Relaxed structures from a DFT study of these cases:
- the reaction N-[C4H8O]* + Ru(EtCp)2 → N-Ru(EtCp)* + [C4H8O]EtCp* (Ru(EtCp)2 = bis(ethylcyclopentadienyl)ruthenium) at a full inhibitor layer of butanal (bound by butanal → C4H8O*; 0.9 per nm²) on amorphous Si3N4 with 4.3 NH2 and 4.3 NH per nm²
- the reaction N-H* + Ru(EtCp)2 → N-Ru(EtCp)* + EtCpH (Ru(EtCp)2 = bis(ethylcyclopentadienyl)ruthenium) at a full inhibitor layer of butanal (bound by butanal → C4H8O*; 0.9 per nm²) on amorphous Si3N4 with 4.3 NH2 and 4.3 NH per nm²
- bis(ethylcyclopentadienyl)ruthenium adsorbed on a full inhibitor layer of butanal (bound by butanal → C4H8O*; 0.9 per nm²) on amorphous Si3N4 with 4.3 NH2 and 4.3 NH per nm²

They can include metastable forms and reference structures, such as a clean host or a free molecule. Learned potentials proposed many of the starting structures, and made any amorphous part.

A slab (C18H54N46ORuSi31), relaxed in r2SCAN+rVV10 with the first 39 atoms held:
151
Lattice="10.7284 0 0 0.5929 10.8538 0 0 0 27.5" pbc="T T F"
H 2.188 4.547 6
H 5.754 2.33 6.18
H 10.494 4.261 6.169
H 3.997 7.335 6.398
H 6.981 8.052 6.417
H 3.483 2.948 6.589
H 6.258 10.457 6.727
H 5.228 4.859 6.786
Si 1.007 4.577 6.898
H 1.956 8.568 7.009
H 10.335 1.802 7.178
N 3.734 6.919 7.282
Si 5.192 1.868 7.478
N 3.711 2.662 7.536
N 8.811 6.255 7.483
H 2.967 10.382 7.474
N 5.474 0.144 7.553
H 8.732 0.884 7.605
H 11.187 8.916 7.608
N 0.959 6.191 7.706
Si 7.428 7.49 7.714
N 8.138 0.096 7.828
Si 4.791 5.75 7.882
Si 2.231 7.385 7.867
N 10.335 8.554 8.019
N 1.193 3.546 8.275
Si 10.277 6.88 8.401
N 3.258 10.443 8.433
Si 10.619 2.415 8.501
N 6.178 6.616 8.522
Si 6.697 0.455 8.707
N 6.376 2.136 8.839
Si 2.889 3.427 8.774
Si 9.291 9.658 8.783
Si 8.696 4.95 8.914
N 7.897 8.588 8.904
N 9.094 3.269 8.985
N 3.942 4.813 9.137
N 2.371 7.853 9.543
Si 2.239 0.798 9.615
N 0.526 1.118 9.595
Si 3.468 9.264 9.632
Si 7.502 3.028 9.831
N 9.794 5.99 9.789
N 7.273 4.74 9.887
N 3.063 2.264 10.005
N 4.98 8.669 9.962
Si 6.633 8.935 10.012
Si 6.397 6.182 10.203
N 7.131 10.541 10.32
N 9.725 10.457 10.34
Si 3.892 5.097 10.822
N 3.357 10.551 10.819
Si 10.561 0.229 11.016
Si 1.965 7.097 11.123
N 6.915 7.606 11.109
N 4.985 6.277 11.213
N 2.281 5.367 11.301
N 7.815 2.457 11.443
Si 10.028 5.781 11.446
Si 8.436 10.326 11.479
Si 3.652 2.471 11.627
N 4.632 3.809 11.594
Si 4.776 7.951 11.571
N 10.51 4.147 11.785
N 11.113 7.087 11.814
N 3.091 8.021 12.072
N 0.881 9.702 12.08
N 4.769 1.284 12.188
N 8.859 8.828 12.243
Si 4.394 10.737 12.234
N 10.524 1.414 12.284
Si 9.458 2.797 12.259
Si 1.417 4.276 12.399
Si 6.48 1.771 12.513
H 5.102 4.019 12.472
N 8.683 6.036 12.474
Si 7.842 7.505 12.53
N 2.24 2.755 12.619
Si 10.489 8.508 12.587
N 5.262 9.307 12.572
N 7.418 0.384 12.875
Si 2.32 9.331 12.969
H 8.528 5.337 13.19
N 2.423 0.049 13.313
Si 1.307 1.415 13.274
H 5.776 9.164 13.435
H 7.862 10.637 13.674
N 6.237 2.892 13.784
N 9.083 3.25 13.902
N 1.191 4.902 14.005
N 7.008 7.641 14.043
H 7.066 3.367 14.121
H 0.706 5.79 14.068
O 10.385 8.31 14.238
H 9.855 3.781 14.3
H 6.338 6.924 14.294
H 2.241 7.524 14.408
H 8.835 2.488 14.522
H 5.619 2.609 14.535
N 1.991 8.506 14.454
H 1.972 4.897 14.646
H 7.655 7.769 14.813
N 0.838 1.535 14.919
H 3.635 3.681 14.851
C 0.735 8.699 15.111
H 0.214 2.278 15.191
H 0.619 9.772 15.318
H 5.807 0.395 15.359
H 1.615 1.483 15.569
H 3.787 10.749 15.657
H 8.129 0.818 15.903
C 3.796 3.806 15.913
H 5.982 4.289 16.054
H 0.7 6.84 16.17
C 5.279 0.379 16.302
C 0.589 7.909 16.4
C 3.883 0.121 16.46
H 7.682 2.413 16.524
H 3.47 8.083 16.493
C 5.041 4.103 16.551
H 10.286 8.048 16.737
C 8.115 1.447 16.797
H 1.762 3.462 16.788
C 2.811 3.667 16.94
H 9.153 1.598 17.1
Ru 4.34 2.135 17.211
H 2.913 6.625 17.329
C 2.961 7.717 17.385
C 1.561 8.312 17.51
H 1.621 9.406 17.539
C 5.861 0.599 17.593
C 3.59 0.189 17.855
C 7.308 0.804 17.917
C 4.84 4.14 17.965
C 3.454 3.868 18.2
H 8.343 10.684 18.165
H 2.622 0.041 18.309
H 3.574 7.98 18.25
C 4.803 0.479 18.549
H 1.133 8.005 18.47
H 6.858 4.168 18.6
H 7.382 1.41 18.826
C 5.885 4.502 18.972
H 5.943 5.597 19.03
H 2.971 3.825 19.164
H 4.914 0.582 19.619
H 5.563 2.85 20.331
C 5.638 3.938 20.365
H 4.71 4.324 20.79
H 6.448 4.208 21.043

A slab (C18H54N46ORuSi31), relaxed in r2SCAN+rVV10 with the first 39 atoms held:
151
Lattice="10.7284 0 0 0.5929 10.8538 0 0 0 27.5" pbc="T T F"
H 2.188 4.547 6
H 5.754 2.33 6.18
H 10.494 4.261 6.169
H 3.997 7.335 6.398
H 6.981 8.052 6.417
H 3.483 2.948 6.589
H 6.258 10.457 6.727
H 5.228 4.859 6.786
Si 1.007 4.577 6.898
H 1.956 8.568 7.009
H 10.335 1.802 7.178
N 3.734 6.919 7.282
Si 5.192 1.868 7.478
N 3.711 2.662 7.536
N 8.811 6.255 7.483
H 2.967 10.382 7.474
N 5.474 0.144 7.553
H 8.732 0.884 7.605
H 11.187 8.916 7.608
N 0.959 6.191 7.706
Si 7.428 7.49 7.714
N 8.138 0.096 7.828
Si 4.791 5.75 7.882
Si 2.231 7.385 7.867
N 10.335 8.554 8.019
N 1.193 3.546 8.275
Si 10.277 6.88 8.401
N 3.258 10.443 8.433
Si 10.619 2.415 8.501
N 6.178 6.616 8.522
Si 6.697 0.455 8.707
N 6.376 2.136 8.839
Si 2.889 3.427 8.774
Si 9.291 9.658 8.783
Si 8.696 4.95 8.914
N 7.897 8.588 8.904
N 9.094 3.269 8.985
N 3.942 4.813 9.137
N 2.371 7.853 9.543
Si 2.238 0.798 9.615
N 0.525 1.118 9.596
Si 3.468 9.264 9.631
Si 7.501 3.029 9.831
N 9.794 5.989 9.789
N 7.274 4.74 9.887
N 3.06 2.265 10.006
N 4.981 8.67 9.962
Si 6.633 8.935 10.013
Si 6.397 6.183 10.203
N 7.132 10.541 10.32
N 9.725 10.453 10.342
Si 3.892 5.098 10.823
N 3.356 10.55 10.818
Si 10.56 0.227 11.018
Si 1.965 7.098 11.123
N 6.917 7.607 11.109
N 4.985 6.278 11.214
N 2.281 5.368 11.302
N 7.815 2.457 11.443
Si 10.028 5.781 11.445
Si 8.436 10.324 11.481
Si 3.651 2.472 11.628
N 4.632 3.81 11.594
Si 4.775 7.952 11.571
N 10.509 4.147 11.784
N 11.112 7.088 11.809
N 3.09 8.022 12.074
N 0.879 9.703 12.089
N 4.769 1.286 12.186
Si 4.395 10.738 12.232
N 10.525 1.416 12.282
Si 9.458 2.798 12.259
N 8.858 8.828 12.251
Si 1.415 4.278 12.4
Si 6.48 1.772 12.513
H 5.102 4.02 12.472
N 8.685 6.038 12.475
Si 7.841 7.505 12.531
N 2.239 2.758 12.621
Si 10.489 8.503 12.589
N 5.263 9.308 12.571
N 7.417 0.385 12.875
Si 2.322 9.335 12.972
H 8.527 5.336 13.188
N 2.426 0.053 13.309
Si 1.307 1.416 13.273
H 5.772 9.167 13.437
H 7.861 10.639 13.676
N 6.237 2.891 13.785
N 9.082 3.251 13.901
N 1.186 4.904 14.004
N 6.999 7.632 14.04
H 7.063 3.37 14.123
H 0.698 5.791 14.069
O 10.394 8.282 14.24
H 9.855 3.78 14.301
H 6.313 6.924 14.272
H 2.25 7.54 14.424
H 8.828 2.491 14.521
H 5.615 2.612 14.534
N 1.996 8.522 14.463
H 1.966 4.899 14.646
H 3.639 3.679 14.832
H 7.641 7.733 14.819
N 0.831 1.525 14.916
C 0.731 8.707 15.108
H 0.195 2.256 15.193
H 0.597 9.781 15.299
H 5.851 0.433 15.4
H 1.599 1.465 15.574
H 3.832 10.744 15.644
C 3.783 3.811 15.896
H 8.15 0.878 15.988
H 5.966 4.302 16.071
H 0.855 6.872 16.186
C 5.302 0.409 16.33
C 0.634 7.925 16.405
C 3.909 0.127 16.461
H 7.664 2.477 16.569
C 5.017 4.116 16.553
H 1.737 3.46 16.738
H 10.326 7.96 16.758
C 8.107 1.524 16.869
C 2.781 3.674 16.907
H 2.58 8.555 17.042
H 9.135 1.699 17.192
Ru 4.317 2.153 17.21
C 1.582 8.445 17.476
C 5.852 0.648 17.633
C 3.584 0.196 17.848
H 1.264 9.452 17.772
C 7.288 0.886 17.984
C 4.791 4.161 17.964
C 3.402 3.884 18.176
H 2.607 0.035 18.278
H 8.337 10.781 18.26
H 2.014 6.545 18.414
C 4.776 0.514 18.567
H 6.794 4.176 18.651
C 1.646 7.536 18.695
H 7.331 1.51 18.882
C 5.816 4.531 18.99
H 5.887 5.626 19.027
H 2.904 3.839 19.132
H 0.661 7.408 19.151
H 2.318 7.935 19.458
H 4.86 0.628 19.638
H 5.436 2.912 20.374
C 5.523 3.999 20.386
H 4.588 4.405 20.776
H 6.316 4.276 21.082

A slab (C18H54N46ORuSi31), relaxed in r2SCAN+rVV10 with the first 39 atoms held:
151
Lattice="10.7284 0 0 0.5929 10.8538 0 0 0 27.5" pbc="T T F"
H 2.188 4.547 6
H 5.754 2.33 6.18
H 10.494 4.261 6.169
H 3.997 7.335 6.398
H 6.981 8.052 6.417
H 3.483 2.948 6.589
H 6.258 10.457 6.727
H 5.228 4.859 6.786
Si 1.007 4.577 6.898
H 1.956 8.568 7.009
H 10.335 1.802 7.178
N 3.734 6.919 7.282
Si 5.192 1.868 7.478
N 3.711 2.662 7.536
N 8.811 6.255 7.483
H 2.967 10.382 7.474
N 5.474 0.144 7.553
H 8.732 0.884 7.605
H 11.187 8.916 7.608
N 0.959 6.191 7.706
Si 7.428 7.49 7.714
N 8.138 0.096 7.828
Si 4.791 5.75 7.882
Si 2.231 7.385 7.867
N 10.335 8.554 8.019
N 1.193 3.546 8.275
Si 10.277 6.88 8.401
N 3.258 10.443 8.433
Si 10.619 2.415 8.501
N 6.178 6.616 8.522
Si 6.697 0.455 8.707
N 6.376 2.136 8.839
Si 2.889 3.427 8.774
Si 9.291 9.658 8.783
Si 8.696 4.95 8.914
N 7.897 8.588 8.904
N 9.094 3.269 8.985
N 3.942 4.813 9.137
N 2.371 7.853 9.543
Si 2.235 0.797 9.614
N 0.522 1.114 9.593
Si 3.469 9.264 9.63
Si 7.502 3.029 9.829
N 9.794 5.989 9.789
N 7.273 4.739 9.886
N 3.058 2.265 10.006
N 4.982 8.67 9.962
Si 6.636 8.934 10.015
Si 6.399 6.183 10.203
N 9.724 10.445 10.348
N 7.133 10.541 10.323
Si 3.891 5.101 10.822
N 3.356 10.55 10.817
Si 10.559 0.223 11.019
Si 1.962 7.099 11.123
N 6.928 7.603 11.105
N 4.987 6.279 11.214
N 2.28 5.369 11.302
N 7.815 2.46 11.441
Si 10.028 5.781 11.445
Si 8.434 10.325 11.491
Si 3.647 2.473 11.629
N 4.627 3.811 11.593
Si 4.772 7.953 11.57
N 10.509 4.147 11.783
N 11.109 7.09 11.809
N 3.09 8.022 12.07
N 0.879 9.702 12.098
N 4.768 1.288 12.187
Si 4.395 10.738 12.228
N 10.523 1.414 12.279
Si 9.458 2.797 12.255
N 8.854 8.833 12.275
Si 1.415 4.276 12.4
Si 6.479 1.781 12.511
H 5.106 4.02 12.466
N 8.686 6.036 12.476
Si 7.838 7.502 12.535
N 2.236 2.755 12.623
Si 10.489 8.502 12.6
N 5.269 9.308 12.565
N 7.413 0.395 12.88
Si 2.326 9.332 12.975
H 8.534 5.337 13.193
N 2.43 0.05 13.311
Si 1.305 1.41 13.271
H 5.748 9.156 13.446
H 7.86 10.663 13.692
N 6.234 2.912 13.776
N 9.082 3.25 13.9
N 1.186 4.902 14.004
N 6.981 7.608 14.038
H 7.054 3.401 14.113
H 0.702 5.791 14.071
H 9.858 3.777 14.299
H 6.309 6.882 14.257
O 10.409 8.272 14.25
H 2.268 7.52 14.406
H 8.834 2.485 14.516
H 5.594 2.658 14.519
N 2.015 8.501 14.46
H 1.967 4.893 14.646
H 3.773 3.833 14.84
H 7.61 7.715 14.826
H 5.016 0.395 14.867
N 0.811 1.506 14.91
C 0.757 8.682 15.115
H 0.162 2.228 15.178
H 0.632 9.755 15.313
H 1.581 1.469 15.57
H 7.4 1.477 15.688
C 4.883 0.372 15.939
C 3.824 3.861 15.92
H 8.497 9.876 15.867
H 3.342 10.605 16.12
H 0.807 6.831 16.174
H 5.985 4.317 16.327
C 0.656 7.894 16.407
H 1.714 3.438 16.542
H 9.845 10.845 16.454
C 3.664 0.053 16.609
C 8.805 10.577 16.647
C 7.328 0.972 16.655
C 4.995 4.105 16.707
C 2.737 3.629 16.823
H 10.363 7.988 16.79
C 5.889 0.664 16.92
H 2.667 8.305 17.031
Ru 4.269 2.102 17.118
H 7.693 1.676 17.41
C 1.661 8.341 17.459
H 8.752 10.056 17.606
H 1.473 9.393 17.711
C 3.903 0.15 18.015
C 4.643 4.022 18.092
C 5.272 0.52 18.205
C 3.243 3.725 18.155
H 1.833 6.442 18.484
C 1.605 7.485 18.717
H 3.771 10.825 18.795
H 6.556 3.899 18.994
H 2.666 3.59 19.057
H 5.768 0.67 19.154
C 5.564 4.287 19.243
H 0.612 7.514 19.174
H 5.682 5.372 19.35
H 2.327 7.823 19.464
H 4.913 2.627 20.471
C 5.087 3.701 20.565
H 4.152 4.164 20.886
H 5.823 3.865 21.352

A slab (C4H36N46OSi31), relaxed in r2SCAN+rVV10 with the first 39 atoms held:
118
Lattice="10.7284 0 0 0.5929 10.8538 0 0 0 27.5" pbc="T T F"
H 2.188 4.547 6
H 5.754 2.33 6.18
H 10.494 4.261 6.169
H 3.997 7.335 6.398
H 6.981 8.052 6.417
H 3.483 2.948 6.589
H 6.258 10.457 6.727
H 5.228 4.859 6.786
Si 1.007 4.577 6.898
H 1.956 8.568 7.009
H 10.335 1.802 7.178
N 3.734 6.919 7.282
Si 5.192 1.868 7.478
N 3.711 2.662 7.536
N 8.811 6.255 7.483
H 2.967 10.382 7.474
N 5.474 0.144 7.553
H 8.732 0.884 7.605
H 11.187 8.916 7.608
N 0.959 6.191 7.706
Si 7.428 7.49 7.714
N 8.138 0.096 7.828
Si 4.791 5.75 7.882
Si 2.231 7.385 7.867
N 10.335 8.554 8.019
N 1.193 3.546 8.275
Si 10.277 6.88 8.401
N 3.258 10.443 8.433
Si 10.619 2.415 8.501
N 6.178 6.616 8.522
Si 6.697 0.455 8.707
N 6.376 2.136 8.839
Si 2.889 3.427 8.774
Si 9.291 9.658 8.783
Si 8.696 4.95 8.914
N 7.897 8.588 8.904
N 9.094 3.269 8.985
N 3.942 4.813 9.137
N 2.371 7.853 9.543
Si 2.239 0.798 9.614
N 0.527 1.118 9.594
Si 3.468 9.265 9.632
Si 7.501 3.028 9.834
N 9.796 5.988 9.791
N 7.273 4.74 9.886
N 3.066 2.262 10.001
N 4.98 8.668 9.96
Si 6.633 8.936 10.012
Si 6.396 6.182 10.203
N 7.131 10.541 10.32
N 9.724 10.459 10.341
Si 3.892 5.097 10.821
N 3.359 10.552 10.82
Si 10.562 0.227 11.015
Si 1.964 7.096 11.123
N 6.915 7.606 11.107
N 4.985 6.277 11.214
N 2.28 5.366 11.299
N 7.812 2.461 11.449
Si 10.028 5.778 11.45
Si 8.435 10.328 11.481
Si 3.655 2.469 11.621
N 4.635 3.807 11.588
Si 4.775 7.951 11.57
N 10.508 4.148 11.802
N 0.386 7.082 11.819
N 3.09 8.018 12.074
N 0.882 9.699 12.081
N 4.769 1.285 12.191
N 8.859 8.828 12.24
Si 4.393 10.737 12.238
N 10.527 1.413 12.28
Si 9.457 2.791 12.267
Si 1.423 4.27 12.395
Si 6.479 1.772 12.524
H 5.105 4.026 12.462
N 8.68 6.035 12.472
Si 7.842 7.506 12.525
N 2.24 2.748 12.604
Si 10.488 8.505 12.586
N 5.262 9.306 12.569
N 7.418 0.386 12.877
Si 2.322 9.329 12.971
H 8.525 5.341 13.192
N 2.422 0.046 13.316
Si 1.312 1.415 13.269
H 5.784 9.168 13.428
H 7.873 10.657 13.691
N 6.225 2.883 13.806
N 9.078 3.217 13.916
N 1.246 4.864 14.02
N 7.011 7.64 14.04
H 0.803 5.769 14.135
H 7.03 3.349 14.202
O 10.383 8.302 14.239
H 9.841 3.759 14.314
H 6.349 6.913 14.283
H 2.207 7.529 14.42
H 8.881 2.428 14.52
H 5.494 2.684 14.471
N 1.984 8.517 14.461
H 2.05 4.789 14.628
H 7.668 7.748 14.805
N 0.855 1.551 14.919
C 0.721 8.744 15.096
H 0.404 2.39 15.248
H 0.604 9.827 15.244
H 1.589 1.276 15.557
H 0.744 6.951 16.25
C 0.595 8.025 16.425
H 10.296 8.144 16.784
H 2.595 8.452 17.063
C 1.582 8.53 17.467
H 1.404 9.598 17.638
H 1.682 6.707 18.635
C 1.48 7.771 18.783
H 0.481 7.859 19.215
H 2.195 8.145 19.518

A slab (C18H54N46ORuSi31), relaxed in r2SCAN+rVV10 with the first 39 atoms held:
151
Lattice="10.7284 0 0 0.5929 10.8538 0 0 0 27.5" pbc="T T F"
H 2.188 4.547 6
H 5.754 2.33 6.18
H 10.494 4.261 6.169
H 3.997 7.335 6.398
H 6.981 8.052 6.417
H 3.483 2.948 6.589
H 6.258 10.457 6.727
H 5.228 4.859 6.786
Si 1.007 4.577 6.898
H 1.956 8.568 7.009
H 10.335 1.802 7.178
N 3.734 6.919 7.282
Si 5.192 1.868 7.478
N 3.711 2.662 7.536
N 8.811 6.255 7.483
H 2.967 10.382 7.474
N 5.474 0.144 7.553
H 8.732 0.884 7.605
H 11.187 8.916 7.608
N 0.959 6.191 7.706
Si 7.428 7.49 7.714
N 8.138 0.096 7.828
Si 4.791 5.75 7.882
Si 2.231 7.385 7.867
N 10.335 8.554 8.019
N 1.193 3.546 8.275
Si 10.277 6.88 8.401
N 3.258 10.443 8.433
Si 10.619 2.415 8.501
N 6.178 6.616 8.522
Si 6.697 0.455 8.707
N 6.376 2.136 8.839
Si 2.889 3.427 8.774
Si 9.291 9.658 8.783
Si 8.696 4.95 8.914
N 7.897 8.588 8.904
N 9.094 3.269 8.985
N 3.942 4.813 9.137
N 2.371 7.853 9.543
Si 2.232 0.798 9.61
N 0.521 1.114 9.587
Si 3.465 9.265 9.635
Si 7.503 3.033 9.821
N 9.787 5.992 9.795
N 7.272 4.742 9.885
N 3.06 2.262 10.001
N 4.98 8.686 9.989
Si 6.639 8.928 10.021
Si 6.402 6.189 10.213
N 9.735 10.434 10.339
N 7.134 10.539 10.312
Si 3.889 5.102 10.82
N 3.335 10.551 10.821
Si 10.565 0.222 11.015
Si 1.96 7.102 11.131
N 6.918 7.611 11.129
N 4.981 6.281 11.211
N 2.277 5.373 11.304
N 7.823 2.461 11.425
Si 10.002 5.795 11.46
Si 8.441 10.318 11.465
Si 3.649 2.473 11.62
N 4.63 3.809 11.585
Si 4.785 7.95 11.591
N 10.496 4.164 11.809
N 11.102 7.093 11.807
N 3.087 8.021 12.096
N 0.869 9.704 12.101
N 4.765 1.28 12.171
Si 4.385 10.735 12.224
N 10.533 1.419 12.267
Si 9.457 2.793 12.256
N 8.833 8.839 12.278
Si 1.413 4.281 12.399
Si 6.487 1.764 12.466
H 5.112 4.023 12.453
N 8.661 6.056 12.503
N 2.236 2.757 12.608
Si 7.8 7.527 12.609
Si 10.469 8.503 12.588
N 5.278 9.316 12.589
N 7.436 0.397 12.84
Si 2.308 9.339 12.987
H 8.534 5.354 13.222
N 2.427 0.053 13.32
Si 1.309 1.421 13.265
H 5.539 9.158 13.559
H 7.785 10.599 13.569
N 6.244 2.873 13.742
N 9.069 3.197 13.906
N 1.238 4.867 14.026
H 7.064 3.35 14.1
H 0.777 5.763 14.149
N 6.978 7.487 14.144
O 10.397 8.257 14.229
H 9.817 3.749 14.318
H 6.586 6.546 14.277
H 2.212 7.568 14.444
H 8.871 2.402 14.504
H 5.577 2.632 14.458
H 4.118 6.911 14.54
N 1.982 8.554 14.498
H 2.053 4.807 14.623
H 5.808 0.423 14.79
H 5.07 4.496 14.848
N 0.833 1.546 14.913
C 0.695 8.711 15.111
H 0.394 2.398 15.23
H 8.955 10.408 15.205
H 0.537 9.784 15.303
H 1.575 1.289 15.549
C 5.199 5.317 15.536
C 4.299 6.51 15.542
C 6.778 10.732 15.642
H 8.86 5.58 15.656
Ru 6.767 8.518 15.81
C 8.102 10.275 15.855
H 3.309 6.258 15.955
H 4.045 1.937 16.117
H 3.928 10.429 16.1
H 7.252 3.63 16.153
H 0.97 6.915 16.232
C 6.203 5.467 16.429
C 0.576 7.926 16.404
C 4.976 7.464 16.502
H 10.243 7.798 16.627
C 8.693 5.173 16.656
C 7.311 4.527 16.774
C 5.959 10.368 16.757
H 9.484 4.451 16.875
C 4.534 10.78 16.943
H 4.37 8.175 17.046
C 3.822 1.449 17.069
C 6.083 6.784 17.059
C 8.099 9.572 17.116
H 2.323 8.823 17.246
H 2.811 1.742 17.36
H 8.792 6.003 17.358
C 1.305 8.584 17.565
H 8.954 9.122 17.597
C 6.794 9.687 17.682
H 4.513 1.842 17.817
H 7.17 4.189 17.809
H 0.824 9.543 17.791
H 4.138 10.307 17.845
H 6.502 6.97 18.042
H 1.874 6.776 18.614
H 6.471 9.271 18.625
C 1.338 7.709 18.81
H 11.056 7.444 19.133
H 1.835 8.209 19.643

A slab (C11H44N46ORuSi31), relaxed in r2SCAN+rVV10 with the first 39 atoms held:
134
Lattice="10.7284 0 0 0.5929 10.8538 0 0 0 27.5" pbc="T T F"
H 2.188 4.547 6
H 5.754 2.33 6.18
H 10.494 4.261 6.169
H 3.997 7.335 6.398
H 6.981 8.052 6.417
H 3.483 2.948 6.589
H 6.258 10.457 6.727
H 5.228 4.859 6.786
Si 1.007 4.577 6.898
H 1.956 8.568 7.009
H 10.335 1.802 7.178
N 3.734 6.919 7.282
Si 5.192 1.868 7.478
N 3.711 2.662 7.536
N 8.811 6.255 7.483
H 2.967 10.382 7.474
N 5.474 0.144 7.553
H 8.732 0.884 7.605
H 11.187 8.916 7.608
N 0.959 6.191 7.706
Si 7.428 7.49 7.714
N 8.138 0.096 7.828
Si 4.791 5.75 7.882
Si 2.231 7.385 7.867
N 10.335 8.554 8.019
N 1.193 3.546 8.275
Si 10.277 6.88 8.401
N 3.258 10.443 8.433
Si 10.619 2.415 8.501
N 6.178 6.616 8.522
Si 6.697 0.455 8.707
N 6.376 2.136 8.839
Si 2.889 3.427 8.774
Si 9.291 9.658 8.783
Si 8.696 4.95 8.914
N 7.897 8.588 8.904
N 9.094 3.269 8.985
N 3.942 4.813 9.137
N 2.371 7.853 9.543
Si 2.245 0.798 9.613
N 0.536 1.129 9.593
Si 3.467 9.263 9.636
Si 7.497 3.032 9.835
N 9.798 5.994 9.796
N 7.274 4.745 9.885
N 4.978 8.666 9.949
N 3.076 2.26 9.999
Si 6.626 8.942 10.002
Si 6.393 6.186 10.21
N 7.125 10.545 10.313
N 9.724 10.494 10.314
Si 3.894 5.084 10.82
N 3.353 10.552 10.823
Si 10.559 0.243 10.998
Si 1.98 7.091 11.127
N 6.859 7.636 11.148
N 4.979 6.264 11.209
N 2.282 5.354 11.299
N 7.803 2.469 11.452
Si 10.023 5.781 11.457
Si 8.444 10.329 11.451
Si 3.656 2.455 11.622
N 4.636 3.795 11.594
Si 4.823 7.945 11.574
N 10.5 4.147 11.806
N 0.405 7.068 11.857
N 0.884 9.699 12.035
N 3.112 8.023 12.062
N 8.889 8.805 12.131
N 4.762 1.27 12.202
Si 4.378 10.727 12.249
N 10.513 1.409 12.283
Si 9.443 2.792 12.271
Si 1.419 4.253 12.385
Si 6.479 1.753 12.524
H 5.11 4.028 12.46
N 8.66 6.037 12.456
Si 10.49 8.517 12.549
N 2.234 2.729 12.596
Si 7.848 7.526 12.556
N 5.225 9.294 12.621
N 7.413 0.36 12.845
Si 2.309 9.324 12.938
H 8.519 5.373 13.206
H 6.042 9.331 13.219
N 2.398 0.031 13.325
Si 1.295 1.406 13.269
H 7.973 10.676 13.715
N 6.228 2.82 13.834
N 9.062 3.208 13.92
N 1.247 4.83 14.016
H 0.779 5.721 14.123
N 7.229 7.784 14.111
H 6.994 3.355 14.22
O 10.258 8.427 14.244
H 9.814 3.759 14.326
H 2.18 7.474 14.308
H 5.426 2.715 14.433
H 6.291 7.504 14.367
N 1.895 8.443 14.37
H 8.867 2.419 14.526
H 2.06 4.788 14.615
N 0.838 1.556 14.923
C 0.702 8.616 15.117
H 5.163 10.53 15.095
H 0.395 2.412 15.221
Ru 8.245 8.965 15.383
H 6.99 0.908 15.53
H 1.602 1.338 15.55
H 0.625 9.652 15.465
H 4.864 8.986 15.847
H 0.972 6.657 15.935
C 5.257 9.989 16.04
C 7.133 0.02 16.133
C 0.638 7.643 16.279
C 6.693 9.907 16.435
H 10.324 7.529 16.581
H 9.286 0.168 16.727
C 8.936 10.497 16.791
H 3.346 10.677 16.783
H 2.526 8.238 17.11
C 4.393 10.679 17.095
H 4.119 0.86 17.248
C 7.312 8.9 17.245
C 1.498 8.088 17.454
C 8.692 9.269 17.462
H 6.823 8.021 17.643
H 1.15 9.068 17.802
H 9.404 8.719 18.059
H 4.458 10.166 18.058
H 1.842 6.115 18.282
C 1.47 7.091 18.603
H 0.452 6.944 18.974
H 2.085 7.424 19.44
